Relaxed surfaces of Fe6AlGe (R-3m)

Miller indices refer to the conventional cell with roughly a = 4.1 Å, c = 19.9 Å. A slab's termination, or an adsorbate's site, needn't be the most stable one. Unless it was free, the lattice is the bulk crystal's, which may come from another functional.

A (0001) slab (4 Al, 24 Fe and 4 Ge atoms, net moment 61.4 μB), relaxed in r2SCAN:
32
Lattice="4.0886 0 0 0 7.0817 0 0 0 27.4077" pbc="T T F"
Ge 0 0.006 7.233
Fe 2.044 1.331 7.824
Fe 0 4.594 7.933
Fe 2.044 6.016 8.732
Fe 0 2.236 8.858
Fe 2.044 3.579 9.226
Fe 0 7.027 9.655
Al 2.044 1.225 10.368
Al 0 4.646 10.436
Fe 2.044 5.907 11.205
Fe 0 2.323 11.282
Fe 2.044 3.541 11.994
Fe 0 7.064 12.068
Fe 2.044 1.196 12.859
Fe 0 4.697 12.93
Ge 0 2.33 13.746
Ge 2.044 5.932 13.662
Fe 2.044 3.565 14.477
Fe 0 7.066 14.548
Fe 2.044 1.198 15.339
Fe 0 4.721 15.414
Fe 2.044 5.939 16.126
Fe 0 2.355 16.203
Al 2.044 3.616 16.972
Al 0 7.037 17.04
Fe 2.044 1.235 17.753
Fe 0 4.683 18.181
Fe 2.044 6.026 18.549
Fe 0 2.245 18.675
Fe 2.044 3.668 19.474
Fe 0 6.931 19.583
Ge 2.044 1.175 20.175

A (0001) slab (2 Al, 12 Fe and 2 Ge atoms, net moment 30.9 μB), relaxed in r2SCAN with the first 6 atoms held:
16
Lattice="4.0886 0 0 -2.0443 3.5408 0 0 0 26.5899" pbc="T T F"
Fe 0 2.361 11.233
Fe 0 0 12.024
Fe 2.044 1.18 12.886
Ge 0 2.361 13.704
Fe 0 0 14.522
Fe 2.044 1.18 15.383
Ge 0 0 7.13
Fe 2.044 1.18 7.744
Fe 0 2.361 8.745
Fe 0 0 9.575
Al 2.044 1.18 10.358
Fe 0 2.361 16.151
Al 0 0 16.985
Fe 2.044 1.18 18.085
Fe 0 2.361 18.543
Fe 0 0 19.464

A (01-18) slab (6 Al, 36 Fe and 6 Ge atoms, net moment 92.4 μB), relaxed in r2SCAN:
48
Lattice="4.0886 0 0 0 11.5397 0 0 0 24.3522" pbc="T T F"
Ge 0 11.445 6.932
Fe 2.044 1.36 7.029
Fe 2.044 4.129 7.003
Al 0 5.671 7.025
Fe 2.044 7.199 7.034
Fe 2.044 10 7.052
Fe 0 2.755 7.24
Fe 0 8.589 7.23
Fe 0 1.294 9.11
Fe 0 4.226 9.103
Fe 2.044 5.648 9.057
Fe 0 7.114 9.112
Fe 0 10.054 9.115
Al 2.044 2.761 9.151
Ge 2.044 8.587 9.153
Fe 2.044 11.462 9.163
Fe 0 2.776 11.143
Ge 0 5.642 11.117
Fe 2.044 7.074 11.117
Fe 2.044 1.363 11.221
Fe 2.044 4.228 11.166
Fe 0 8.565 11.154
Fe 2.044 10.009 11.176
Al 0 11.463 11.186
Fe 0 7.082 13.132
Fe 0 1.371 13.235
Ge 2.044 2.803 13.235
Fe 0 4.217 13.186
Fe 2.044 5.669 13.209
Al 2.044 8.522 13.167
Fe 0 9.976 13.176
Fe 2.044 11.42 13.198
Fe 2.044 1.331 15.241
Fe 2.044 4.219 15.249
Al 0 5.684 15.201
Fe 2.044 7.151 15.242
Fe 0 8.523 15.189
Fe 2.044 9.931 15.237
Ge 0 11.398 15.199
Fe 0 2.797 15.295
Fe 2.044 5.69 17.112
Fe 2.044 11.396 17.122
Fe 0 1.246 17.318
Al 2.044 2.774 17.328
Fe 0 4.316 17.349
Fe 0 7.084 17.324
Fe 0 9.985 17.3
Ge 2.044 8.54 17.42

A (11-20) slab (6 Al, 36 Fe and 6 Ge atoms, net moment 92.2 μB), relaxed in r2SCAN:
48
Lattice="7.0413 0 0 -2.3741 6.6719 0 0 0 24.3615" pbc="T T F"
Ge 2.334 3.336 6.494
Al 0 0 7.025
Fe 4.861 1.617 7.073
Fe -0.194 5.055 7.073
Fe 2.42 0.906 7.159
Fe 0.145 2.541 7.158
Fe 4.523 4.131 7.158
Fe 2.248 5.766 7.159
Fe 3.396 2.575 8.877
Fe 1.272 4.097 8.877
Fe 5.838 0.845 9.101
Al -1.187 3.336 9.143
Fe -1.171 5.827 9.101
Ge 3.521 0 9.22
Fe 1.112 1.591 9.205
Fe 3.556 5.081 9.205
Al 0 0 11.141
Fe 4.705 1.69 11.121
Ge 2.334 3.336 11.061
Fe -0.038 4.981 11.121
Fe 2.369 0.832 11.24
Fe 0.003 2.507 11.191
Fe 4.664 4.165 11.191
Fe 2.298 5.84 11.24
Fe 3.485 2.504 13.122
Fe 1.182 4.168 13.122
Fe 5.851 0.829 13.171
Fe 1.149 1.646 13.24
Al -1.187 3.336 13.221
Fe 3.518 5.026 13.24
Fe -1.184 5.843 13.171
Ge 3.521 0 13.301
Ge 2.334 3.336 15.142
Al 0 0 15.219
Fe 4.743 1.745 15.156
Fe -0.075 4.927 15.156
Fe 0.016 2.491 15.26
Fe 4.651 4.181 15.26
Fe 2.459 0.761 15.484
Fe 2.209 5.911 15.484
Fe 5.71 0.795 17.203
Fe 3.435 2.43 17.202
Fe 1.233 4.242 17.202
Fe -1.042 5.877 17.203
Fe 0.993 1.719 17.289
Al -1.187 3.336 17.337
Fe 3.674 4.953 17.289
Ge 3.521 0 17.868

A (10-11) slab (6 Al, 36 Fe and 6 Ge atoms, net moment 94.5 μB), relaxed in r2SCAN:
48
Lattice="7.0413 0 0 2.3741 7.825 0 0 0 24.5983" pbc="T T F"
Ge 5.085 4.887 7.091
Fe 1.878 1.587 7.52
Fe 2.795 5.574 7.582
Fe 6.134 2.58 7.949
Fe 7.234 6.214 7.959
Fe 3.713 3.124 8.284
Fe 4.819 7.1 8.302
Al 0.02 0.062 8.565
Al 1.369 3.827 8.764
Fe 4.616 0.731 8.91
Fe 6.063 4.58 9.298
Fe 2.41 1.414 9.78
Fe 3.675 5.265 9.76
Fe 8.352 6.032 10.024
Fe 7.132 2.108 10.054
Ge 4.801 2.778 10.506
Ge 5.958 6.774 10.493
Fe 3.558 7.446 10.909
Fe 2.514 3.518 11.066
Fe 5.907 0.346 11.292
Fe 7.211 4.223 11.412
Fe 3.58 1.049 11.911
Fe 4.821 4.948 11.935
Al 1.187 1.776 12.299
Al 2.374 5.689 12.299
Fe 5.835 2.504 12.687
Fe 6.969 6.429 12.663
Fe 4.578 7.154 13.187
Fe 3.509 3.206 13.307
Fe 6.901 0.034 13.532
Fe 8.231 3.931 13.689
Ge 4.614 0.774 14.093
Ge 5.832 4.603 14.105
Fe 2.283 1.445 14.545
Fe 3.438 5.345 14.574
Fe 7.005 2.139 14.818
Fe 8.114 6.112 14.838
Fe 5.727 6.798 15.3
Fe 4.799 2.822 15.688
Al 3.379 7.551 15.834
Al 2.354 3.49 16.033
Fe 5.702 0.429 16.314
Fe 6.971 4.278 16.296
Fe 3.281 0.972 16.649
Fe 4.556 5.163 16.639
Fe 1.953 5.804 17.016
Fe 7.537 1.965 17.078
Ge 6.704 6.49 17.507

A (01-15) slab (8 Al, 48 Fe and 8 Ge atoms, net moment 124.4 μB), relaxed in r2SCAN:
64
Lattice="4.0886 0 0 0 17.7578 0 0 0 24.7221" pbc="T T F"
Al 0 17.627 7.281
Fe 2.044 16.132 7.427
Fe 0 7.492 7.489
Fe 2.044 5.931 7.748
Fe 0 14.948 8.035
Ge 2.044 3.229 8.063
Fe 0 4.634 8.072
Fe 2.044 13.521 8.079
Ge 0 12.061 8.328
Fe 2.044 10.65 8.58
Fe 0 1.966 8.657
Fe 2.044 0.497 8.911
Fe 2.044 7.983 9.045
Fe 0 9.372 9.142
Fe 0 16.852 9.616
Al 0 6.537 9.756
Al 2.044 15.359 9.848
Fe 2.044 5.08 9.941
Fe 0 13.872 10.124
Fe 0 3.793 10.389
Fe 2.044 12.509 10.406
Fe 2.044 2.395 10.52
Fe 0 11.158 10.763
Ge 0 1.063 11.042
Ge 2.044 9.714 10.957
Fe 0 8.397 11.414
Fe 2.044 17.309 11.434
Fe 2.044 6.997 11.607
Fe 0 15.699 11.798
Fe 0 5.681 12.049
Fe 2.044 14.339 12.077
Al 2.044 4.236 12.262
Al 0 12.987 12.46
Fe 0 2.884 12.645
Fe 2.044 11.542 12.673
Fe 2.044 1.524 12.924
Fe 0 10.225 13.115
Fe 2.044 8.826 13.308
Fe 0 17.672 13.288
Ge 2.044 16.16 13.68
Ge 0 7.509 13.765
Fe 2.044 6.065 13.959
Fe 0 14.828 14.202
Fe 0 4.713 14.316
Fe 2.044 13.43 14.334
Fe 2.044 3.35 14.598
Fe 0 12.143 14.782
Al 0 1.863 14.874
Al 2.044 10.686 14.966
Fe 2.044 0.371 15.107
Fe 2.044 7.851 15.581
Fe 0 9.24 15.677
Fe 0 16.726 15.811
Fe 0 6.573 16.142
Fe 2.044 15.257 16.066
Ge 2.044 5.162 16.395
Fe 0 3.702 16.644
Fe 2.044 2.275 16.687
Fe 2.044 12.589 16.65
Ge 0 13.994 16.659
Fe 0 11.292 16.974
Fe 2.044 9.73 17.234
Fe 0 1.091 17.295
Al 2.044 17.354 17.441

A (01-12) slab (4 Al, 24 Fe and 4 Ge atoms, net moment 61.2 μB), relaxed in r2SCAN with the first 10 atoms held:
32
Lattice="4.0886 0 0 0 7.0413 0 0 0 27.4931" pbc="T T F"
Fe 2.044 1.126 12.076
Fe 0 4.673 12.085
Al 2.044 3.48 12.913
Ge 0 7.001 12.913
Fe 0 2.288 13.742
Fe 2.044 5.835 13.751
Fe 2.044 1.146 14.588
Fe 0 4.627 14.574
Fe 2.044 3.486 15.421
Fe 0 6.98 15.412
Fe 0 4.49 7.198
Fe 0 6.92 8.046
Fe 2.044 3.409 8.077
Fe 2.044 5.703 8.646
Fe 0 2.309 8.768
Ge 2.044 1.039 9.387
Al 0 4.632 9.673
Fe 2.044 3.386 10.437
Fe 0 7.016 10.404
Fe 2.044 5.79 11.23
Fe 0 2.312 11.299
Ge 2.044 5.811 16.241
Al 0 2.327 16.287
Fe 2.044 1.087 17.071
Fe 0 4.731 17.222
Fe 2.044 3.473 17.767
Fe 0 0.097 18.085
Fe 2.044 5.821 18.776
Fe 0 2.607 18.889
Al 2.044 1.191 19.54
Ge 0 5.066 19.856
Fe 2.044 3.667 20.124

A (11-23) slab (12 Al, 72 Fe and 12 Ge atoms, net moment 187.5 μB), relaxed in r2SCAN:
96
Lattice="7.0817 0 0 -2.3606 13.8834 0 0 0 25.8619" pbc="T T F"
Ge 4.359 4.684 7.107
Fe -0.419 3.855 7.481
Fe 0.784 10.072 7.519
Fe -1.78 10.871 7.482
Fe 2.213 3.185 7.631
Fe 4.49 2.317 7.794
Fe 3.213 9.303 7.808
Al 5.644 8.396 7.934
Al 6.827 1.382 7.996
Fe 2.199 0.816 8.107
Fe 1.049 7.797 8.128
Fe 3.407 6.843 8.444
Ge 1.123 5.413 8.641
Ge -0.023 12.304 8.612
Fe 2.177 13.817 8.558
Fe 5.781 5.964 8.668
Fe 4.545 12.835 8.785
Fe 2.291 11.324 9.052
Fe 3.332 4.454 9.359
Fe 1.012 2.948 9.638
Fe 5.643 3.545 9.602
Fe -0.152 9.875 9.631
Fe 4.494 10.404 9.631
Al 3.367 2.003 10.024
Al 2.196 8.944 10.06
Fe 4.558 8.025 10.194
Fe 5.723 1.124 10.252
Fe -0.101 7.422 10.33
Fe 1.069 0.489 10.363
Fe 2.245 6.461 10.648
Fe 1.006 13.413 10.65
Ge 4.671 5.689 11.012
Fe -1.234 11.919 11.022
Ge 3.346 12.58 10.999
Fe 0.033 4.977 11.055
Fe 1.117 11.012 11.445
Fe 2.322 4.051 11.538
Fe 4.635 3.287 11.803
Al -1.226 9.461 11.826
Fe 3.437 10.205 11.82
Al -0.04 2.529 11.856
Fe 2.296 1.665 12.197
Fe 1.118 8.574 12.233
Fe 4.622 0.837 12.438
Fe 3.502 7.774 12.444
Fe 7.029 0.066 12.6
Fe -1.118 7.025 12.62
Ge -0.054 13.138 12.907
Ge 1.234 6.164 12.955
Fe 2.299 12.276 13.242
Fe 3.594 5.352 13.261
Fe 6.001 4.582 13.424
Fe 4.76 11.528 13.418
Fe 0.062 10.728 13.629
Fe 1.245 3.754 13.665
Al 3.581 2.89 14.006
Fe 4.825 9.096 14.042
Al 2.406 9.841 14.036
Fe 5.988 2.131 14.059
Fe 1.219 1.367 14.324
Fe 0.064 8.29 14.417
Fe 3.508 0.442 14.807
Fe 2.414 7.382 14.84
Ge 4.916 6.722 14.863
Ge 3.591 13.613 14.85
Fe 0.174 5.888 15.211
Fe -1.065 12.84 15.213
Fe 2.472 4.93 15.499
Fe 1.281 11.879 15.532
Fe 4.9 4.295 15.61
Fe 3.704 11.277 15.668
Al 0.174 3.416 15.838
Al -1.015 10.358 15.802
Fe 2.529 2.471 16.224
Fe 3.768 8.898 16.231
Fe 1.333 9.427 16.23
Fe 4.979 1.874 16.26
Fe 0.209 0.964 16.503
Fe -1.11 7.978 16.81
Fe 3.717 6.467 17.077
Ge 2.418 0.006 17.221
Ge 1.204 6.997 17.25
Fe 2.481 13.337 17.194
Fe 6.085 5.485 17.304
Fe 4.855 12.459 17.418
Fe 0.131 11.505 17.734
Fe 1.342 4.602 17.755
Al 3.796 4.037 17.865
Al 2.618 10.906 17.928
Fe 6.132 3.101 18.068
Fe 5.049 9.998 18.054
Fe 1.328 2.233 18.231
Fe 0.396 9.23 18.343
Fe 3.96 1.563 18.381
Fe 2.96 8.431 18.38
Ge 6.263 0.734 18.755

A (10-14) slab (4 Al, 24 Fe and 4 Ge atoms, net moment 62.3 μB), relaxed in r2SCAN with the first 16 atoms held:
32
Lattice="4.0886 0 0 0 8.1423 0 0 0 24.2588" pbc="T T F"
Al 0 0 9.967
Fe 2.044 2.018 9.979
Ge 0 4.071 9.967
Fe 2.044 6.124 9.955
Fe 0 2.058 11.4
Fe 2.044 4.089 11.403
Fe 0 6.106 11.416
Fe 2.044 8.138 11.419
Fe 0 0.035 12.84
Al 2.044 2.053 12.852
Fe 0 4.071 12.864
Ge 2.044 6.124 12.852
Fe 2.044 0.017 14.301
Fe 0 2.048 14.304
Fe 2.044 4.111 14.285
Fe 0 6.142 14.288
Ge 2.044 2.04 7.146
Al 2.044 6.103 7.145
Fe 0 4.076 7.207
Fe 0 8.134 7.221
Fe 2.044 0.006 8.506
Fe 0 2.044 8.524
Fe 2.044 4.068 8.518
Fe 0 6.1 8.502
Fe 2.044 2.13 15.695
Al 0 4.068 15.692
Fe 2.044 6.118 15.769
Ge 0 8.073 15.778
Fe 2.044 0.241 17.191
Fe 0 2.006 17.21
Fe 2.044 4.143 17.247
Fe 0 5.951 17.286

A (10-17) slab (5 Al, 30 Fe and 5 Ge atoms, net moment 78.1 μB), relaxed in r2SCAN with the first 15 atoms held:
40
Lattice="4.0886 0 0 -2.0443 10.5957 0 0 0 24.9438" pbc="T T F"
Fe 2.044 1.922 10.643
Ge 0 6.23 10.933
Fe 2.044 10.538 11.223
Fe 2.044 4.258 11.504
Fe 0 8.583 11.773
Al 0 2.313 12.042
Fe 2.044 6.638 12.31
Fe 2.044 0.367 12.579
Fe 0 4.683 12.86
Ge 2.044 8.991 13.15
Fe 2.044 2.704 13.44
Fe 0 7.019 13.721
Fe 0 0.748 13.99
Al 2.044 5.074 14.258
Fe 0 9.399 14.527
Fe 0 9.244 7.191
Fe 0 2.611 7.373
Al 2.044 7.449 7.656
Fe 2.044 1.096 7.851
Fe 0 5.441 8.206
Fe 2.044 9.893 8.31
Ge 2.044 3.554 8.476
Fe 0 7.747 8.989
Fe 0 1.48 9.406
Fe 2.044 5.806 9.522
Al 0 10.117 9.83
Fe 0 3.874 10.038
Fe 2.044 8.201 10.362
Fe 0 3.111 14.817
Fe 2.044 7.439 15.143
Ge 2.044 1.182 15.357
Fe 0 5.488 15.658
Fe 2.044 9.827 15.845
Fe 2.044 3.449 16.289
Al 0 7.813 16.625
Fe 0 1.494 16.902
Fe 2.044 5.829 16.928
Fe 0 10.269 17.345
Ge 0 3.93 17.533
Fe 2.044 8.738 17.894

A (10-10) slab (9 Al, 54 Fe and 9 Ge atoms, net moment 141.1 μB), relaxed in r2SCAN:
72
Lattice="4.0886 0 0 0 19.9016 0 0 0 23.5822" pbc="T T F"
Ge 0 10.311 6.648
Fe 0 12.749 6.761
Fe 0 7.933 7.133
Fe 0 15.139 7.09
Fe 0 2.756 7.151
Fe 0 5.216 7.159
Al 0 0.291 7.394
Fe 0 17.762 7.598
Ge 2.044 16.546 7.809
Fe 2.044 11.722 7.949
Fe 2.044 14.118 7.915
Fe 2.044 9.24 7.955
Fe 2.044 4.214 8.125
Al 2.044 6.75 8.128
Fe 2.044 1.752 8.359
Fe 2.044 19.042 8.428
Fe 0 10.813 9.098
Al 0 13.376 9.174
Fe 0 15.973 9.32
Fe 0 5.968 9.365
Fe 0 8.379 9.436
Ge 0 3.555 9.493
Fe 0 1.148 9.754
Fe 0 18.58 9.773
Fe 2.044 12.467 10.286
Ge 2.044 10.021 10.377
Fe 2.044 14.954 10.431
Fe 2.044 5.125 10.548
Fe 2.044 7.577 10.619
Fe 2.044 17.475 10.566
Fe 2.044 2.624 10.787
Al 2.044 0.096 10.889
Fe 0 11.672 11.424
Fe 0 14.104 11.491
Fe 0 4.066 11.832
Al 0 6.634 11.791
Fe 0 9.201 11.75
Ge 0 16.585 11.791
Fe 0 19.066 12.091
Fe 0 1.596 12.158
Al 2.044 13.172 12.693
Fe 2.044 10.643 12.796
Fe 2.044 5.691 12.963
Fe 2.044 8.143 13.034
Fe 2.044 15.694 13.016
Ge 2.044 3.247 13.206
Fe 2.044 18.215 13.152
Fe 2.044 0.8 13.296
Fe 0 12.12 13.828
Fe 0 14.589 13.809
Fe 0 4.888 14.146
Ge 0 9.712 14.089
Fe 0 7.3 14.217
Fe 0 17.196 14.263
Al 0 19.793 14.409
Fe 0 2.455 14.485
Fe 2.044 11.516 15.224
Fe 2.044 14.127 15.154
Al 2.044 6.518 15.454
Fe 2.044 9.054 15.457
Fe 2.044 1.546 15.633
Fe 2.044 4.028 15.627
Fe 2.044 19.051 15.667
Ge 2.044 16.624 15.773
Fe 0 15.407 15.984
Al 0 12.977 16.188
Fe 0 5.334 16.449
Fe 0 8.052 16.424
Fe 0 10.512 16.431
Fe 0 18.031 16.492
Fe 0 0.519 16.821
Ge 0 2.956 16.934

A (1 0 -1 10) slab (6 Al, 36 Fe and 6 Ge atoms, net moment 93.7 μB), relaxed in r2SCAN:
48
Lattice="4.0886 0 0 0 13.5393 0 0 0 24.5127" pbc="T T F"
Fe 0 7.193 7.236
Fe 0 9.632 7.416
Fe 2.044 2.63 7.571
Ge 0 12.139 7.791
Al 2.044 5.406 7.933
Fe 2.044 7.986 8.24
Fe 0 1.097 8.267
Fe 0 3.578 8.794
Fe 2.044 10.413 8.791
Fe 2.044 12.92 9.03
Fe 0 6.044 9.249
Al 0 8.513 9.675
Ge 2.044 1.701 9.783
Fe 0 11.028 10.023
Fe 2.044 4.199 10.1
Fe 2.044 6.714 10.502
Fe 0 13.472 10.499
Fe 2.044 9.169 10.938
Fe 0 2.399 10.979
Al 2.044 11.648 11.303
Ge 0 4.839 11.398
Fe 2.044 0.535 11.885
Fe 0 7.315 11.854
Fe 0 9.832 12.204
Fe 2.044 3.006 12.308
Fe 0 12.303 12.628
Fe 2.044 5.523 12.659
Ge 2.044 7.999 13.115
Al 0 1.19 13.21
Fe 2.044 10.439 13.534
Fe 0 3.669 13.574
Fe 0 6.124 14.01
Fe 2.044 12.905 14.014
Fe 0 8.639 14.413
Fe 2.044 1.809 14.489
Ge 0 11.137 14.73
Al 2.044 4.325 14.837
Fe 2.044 6.794 15.264
Fe 0 13.457 15.482
Fe 0 2.424 15.722
Fe 2.044 9.26 15.719
Fe 2.044 11.741 16.246
Fe 0 4.852 16.272
Al 0 7.432 16.579
Ge 2.044 0.699 16.721
Fe 0 10.208 16.941
Fe 2.044 3.206 17.096
Fe 2.044 5.644 17.277

A (12-38) slab (9 Al, 54 Fe and 9 Ge atoms, net moment 139.6 μB), relaxed in r2SCAN:
72
Lattice="8.1423 0 0 4.0362 10.0078 0 0 0 23.5886" pbc="T T F"
Ge 6.061 3.789 6.934
Ge 8.063 0.039 7.137
Fe 3.901 5.125 7.083
Fe 8.049 7.533 7.079
Al 3.994 0.065 7.156
Fe 3.958 2.534 7.233
Fe 8.102 2.453 7.207
Fe 8.175 5.132 7.229
Fe 4.022 7.58 7.338
Fe 10.027 8.712 8.025
Fe 6.006 5.993 8.135
Fe 1.952 1.045 8.169
Fe 6.017 1.514 8.175
Al 1.945 3.664 8.239
Fe 10.136 6.295 8.19
Fe 6.123 8.478 8.296
Fe 4.519 3.915 9.155
Fe 7.559 3.913 9.203
Fe 3.96 8.987 9.415
Fe 8.108 9.099 9.449
Fe 3.928 1.549 9.489
Fe 8.124 1.525 9.521
Al 8.012 6.543 9.47
Ge 4.045 6.45 9.564
Ge 6.075 0 10.528
Fe 1.969 2.537 10.543
Fe 10.069 5.015 10.542
Al 1.978 0.004 10.589
Fe 6.024 2.479 10.621
Fe 6.016 7.521 10.619
Fe 10.105 7.515 10.55
Fe 6.033 5.065 10.766
Fe 4.085 0.831 11.752
Fe 8.031 0.788 11.8
Ge 4.001 3.312 11.794
Al 8.072 3.312 11.794
Fe 3.917 5.793 11.836
Fe 8.114 5.836 11.788
Fe 3.996 8.311 11.819
Fe 8.043 8.321 11.769
Fe 1.969 1.559 12.823
Fe 6.075 1.609 13.047
Fe 1.978 4.145 12.968
Fe 6.033 4.087 13.046
Al 6.024 6.62 13
Fe 6.022 9.111 12.969
Fe 10.075 9.117 13.038
Ge 10.07 6.624 13.061
Ge 3.958 0.174 14.025
Al 8.132 0.081 14.119
Fe 4.074 5.075 14.1
Fe 8.021 5.099 14.068
Fe 3.93 7.533 14.14
Fe 8.079 7.645 14.174
Fe 3.483 2.709 14.433
Fe 8.586 2.712 14.385
Fe 5.916 8.154 15.292
Fe 6.008 0.33 15.398
Al 6.057 2.96 15.35
Fe 10.128 5.11 15.414
Fe 6.05 5.58 15.42
Fe 1.996 0.631 15.454
Fe 10.154 7.92 15.564
Fe 8.017 9.052 16.251
Fe 7.97 1.492 16.36
Fe 4.044 4.09 16.356
Fe 8.042 4.171 16.382
Al 4.008 6.559 16.433
Fe 4.101 1.499 16.506
Ge 8.082 6.585 16.451
Fe 3.989 9.099 16.509
Ge 1.942 2.835 16.655

A (1 0 -1 16) slab (9 Al, 54 Fe and 9 Ge atoms, net moment 140.6 μB), relaxed in r2SCAN:
72
Lattice="4.0886 0 0 0 20.0158 0 0 0 23.5681" pbc="T T F"
Al 0 6.46 6.835
Fe 0 3.933 6.886
Fe 0 1.549 7.139
Fe 0 8.957 7.061
Fe 0 14.047 7.198
Fe 0 11.608 7.273
Ge 0 16.468 7.269
Fe 0 18.873 7.554
Ge 2.044 0.117 7.791
Fe 2.044 7.542 7.898
Fe 2.044 2.585 8.017
Fe 2.044 5.026 8.011
Al 2.044 10.037 8.152
Fe 2.044 12.567 8.212
Fe 2.044 17.579 8.387
Fe 2.044 14.989 8.482
Fe 0 5.786 9.199
Fe 0 0.675 9.329
Ge 0 3.267 9.285
Fe 0 8.26 9.308
Fe 0 10.745 9.421
Al 0 13.239 9.578
Fe 0 15.721 9.652
Fe 0 18.111 9.746
Ge 2.044 6.654 10.316
Fe 2.044 4.171 10.365
Fe 2.044 1.638 10.506
Fe 2.044 19.166 10.517
Fe 2.044 9.099 10.573
Fe 2.044 11.593 10.601
Fe 2.044 14.069 10.844
Al 2.044 16.615 10.823
Fe 0 2.517 11.544
Fe 0 5.012 11.563
Fe 0 7.506 11.649
Al 0 0 11.784
Ge 0 10.008 11.784
Fe 0 12.51 11.919
Fe 0 15.004 12.005
Fe 0 17.499 12.024
Al 2.044 3.401 12.745
Fe 2.044 5.947 12.724
Fe 2.044 8.423 12.967
Fe 2.044 10.916 12.995
Fe 2.044 0.85 13.051
Fe 2.044 18.378 13.062
Fe 2.044 15.845 13.203
Ge 2.044 13.361 13.252
Fe 0 1.905 13.822
Fe 0 4.295 13.916
Al 0 6.777 13.99
Fe 0 9.27 14.147
Fe 0 19.341 14.239
Fe 0 11.756 14.26
Ge 0 16.749 14.283
Fe 0 14.23 14.369
Fe 2.044 5.027 15.086
Fe 2.044 2.437 15.181
Fe 2.044 7.449 15.357
Al 2.044 9.979 15.416
Fe 2.044 14.99 15.557
Fe 2.044 17.431 15.551
Fe 2.044 12.473 15.67
Ge 2.044 19.899 15.777
Fe 0 1.142 16.014
Ge 0 3.547 16.299
Fe 0 8.407 16.296
Fe 0 5.969 16.37
Fe 0 18.467 16.429
Fe 0 11.059 16.507
Al 0 13.556 16.733
Fe 0 16.083 16.682

A (02-21) slab (12 Al, 72 Fe and 12 Ge atoms, net moment 184.6 μB), relaxed in r2SCAN:
96
Lattice="8.1772 0 0 -2.0443 13.3201 0 0 0 24.7207" pbc="T T F"
Ge -0.014 9.824 7.271
Fe -0.022 12.323 7.314
Fe 4.092 12.029 7.454
Fe 6.128 1.241 7.582
Fe 2.077 1.378 7.644
Ge 0.001 2.794 7.705
Al 6.088 6.431 8.01
Fe 2.053 3.982 8.104
Fe 6.12 3.963 8.056
Al 2.058 6.441 8.069
Fe 2.185 8.937 8.125
Fe 5.957 8.956 8.117
Fe 4.099 0.34 8.545
Fe 1.892 11.326 8.529
Fe 0.015 0.451 8.558
Ge 4.092 2.755 8.576
Fe 6.264 11.358 8.571
Fe -0.019 5.123 8.946
Fe 4.088 5.265 9.023
Fe -0.03 7.82 8.955
Fe 4.087 10.343 9.178
Fe 4.067 7.825 9.302
Fe -0.005 10.291 9.702
Fe 6.29 2.191 9.778
Al -0.017 12.917 9.764
Al 4.13 12.913 9.765
Fe 1.903 2.219 9.873
Fe 2.039 4.745 10.326
Fe 6.114 4.702 10.303
Fe 6.163 7.14 10.351
Fe 1.94 7.209 10.437
Ge 2.146 9.628 10.639
Ge 6.038 9.571 10.656
Fe 6.149 11.993 10.901
Fe 2.043 12.056 10.851
Fe -0.005 1.122 11.045
Fe 4.111 1.19 10.989
Fe 0.012 3.621 11.17
Fe 4.067 3.662 11.187
Al -0.041 6.105 11.435
Al 4.081 6.161 11.462
Fe 0.017 8.637 11.594
Fe 4.08 8.626 11.69
Fe 4.073 11.115 11.894
Fe 0.019 11.193 12.005
Fe 2.072 0.345 12.087
Fe 6.135 0.274 12.083
Ge 6.108 2.745 12.298
Ge 2.07 2.816 12.423
Fe 6.105 5.217 12.634
Fe 2.042 5.288 12.638
Fe 6.114 7.689 12.716
Fe 2.06 7.767 12.827
Fe 2.053 10.256 13.031
Fe 6.116 10.245 13.127
Al 2.052 12.721 13.259
Al 6.174 12.777 13.285
Fe 4.11 1.9 13.534
Fe -0.012 1.941 13.55
Fe 0.005 4.44 13.675
Fe 4.066 4.372 13.732
Fe -0.016 6.889 13.82
Fe 4.09 6.826 13.87
Ge 0.095 9.311 14.064
Ge 3.987 9.254 14.081
Fe 4.192 11.673 14.283
Fe 6.138 0.817 14.394
Fe 2.064 0.86 14.418
Fe -0.03 11.742 14.37
Fe 6.275 3.343 14.848
Fe 1.887 3.371 14.943
Al 2.003 5.969 14.955
Al 6.15 5.965 14.957
Fe 6.138 8.591 15.018
Fe 2.066 11.057 15.419
Fe 2.046 8.539 15.543
Fe 4.089 0.297 15.698
Fe 0.019 0.439 15.775
Fe 6.163 11.062 15.765
Ge 4.085 2.807 16.145
Fe -0.131 7.524 16.149
Fe -0.015 5.111 16.162
Fe 4.078 5.222 16.175
Fe 4.241 7.556 16.192
Fe 6.124 1.58 16.617
Fe 0.176 9.926 16.603
Fe 3.948 9.945 16.596
Fe 2.057 1.598 16.665
Al 4.075 12.441 16.652
Al 0.045 12.451 16.711
Ge -0.001 2.768 17.015
Fe 6.1 4.184 17.077
Fe 2.049 4.321 17.139
Fe 2.041 6.853 17.267
Fe 6.155 6.559 17.407
Ge 6.147 9.058 17.45

A (11-26) slab (6 Al, 36 Fe and 6 Ge atoms, net moment 93.8 μB), relaxed in r2SCAN with the first 18 atoms held:
48
Lattice="7.0817 0 0 2.3606 7.7926 0 0 0 24.5966" pbc="T T F"
Fe 3.541 1.004 10.565
Fe 4.721 4.877 10.551
Fe 1.18 1.678 10.981
Fe 2.361 5.611 11.003
Fe 5.901 2.412 11.433
Fe 7.082 6.284 11.418
Ge 3.541 3.108 11.862
Al 4.721 7.004 11.862
Fe 1.18 3.804 12.291
Fe 2.361 7.724 12.306
Fe 4.721 0.606 12.721
Fe 5.901 4.538 12.743
Fe 2.361 1.339 13.173
Fe 3.541 5.212 13.158
Ge 7.082 2.036 13.602
Al 8.262 5.932 13.602
Fe 4.721 2.732 14.031
Fe 5.901 6.652 14.046
Fe 5.077 6.862 7.217
Fe 1.244 3.812 7.637
Fe 2.566 7.687 7.616
Fe 4.826 0.492 7.922
Fe 5.978 4.552 7.949
Ge 3.513 5.148 8.214
Al 2.377 1.367 8.306
Fe 7.006 2.074 8.71
Fe 8.226 5.982 8.693
Fe 4.671 2.733 9.244
Fe 5.958 6.669 9.372
Fe 2.364 3.481 9.679
Fe 3.585 7.308 9.66
Al 5.95 0.27 10.147
Ge 7.117 4.165 10.154
Fe 2.345 3.487 14.444
Fe 3.522 7.323 14.445
Fe 5.888 0.286 14.867
Fe 7.079 4.155 14.868
Al 4.727 4.86 15.196
Ge 3.615 0.949 15.562
Fe 1.274 1.703 15.848
Fe 2.43 5.52 15.937
Fe 5.902 2.454 16.154
Fe 7.067 6.261 16.152
Fe 3.422 3.264 16.617
Fe 4.612 6.897 16.624
Ge 9.374 7.766 16.952
Al 8.026 3.862 17.103
Fe 5.538 4.663 17.464
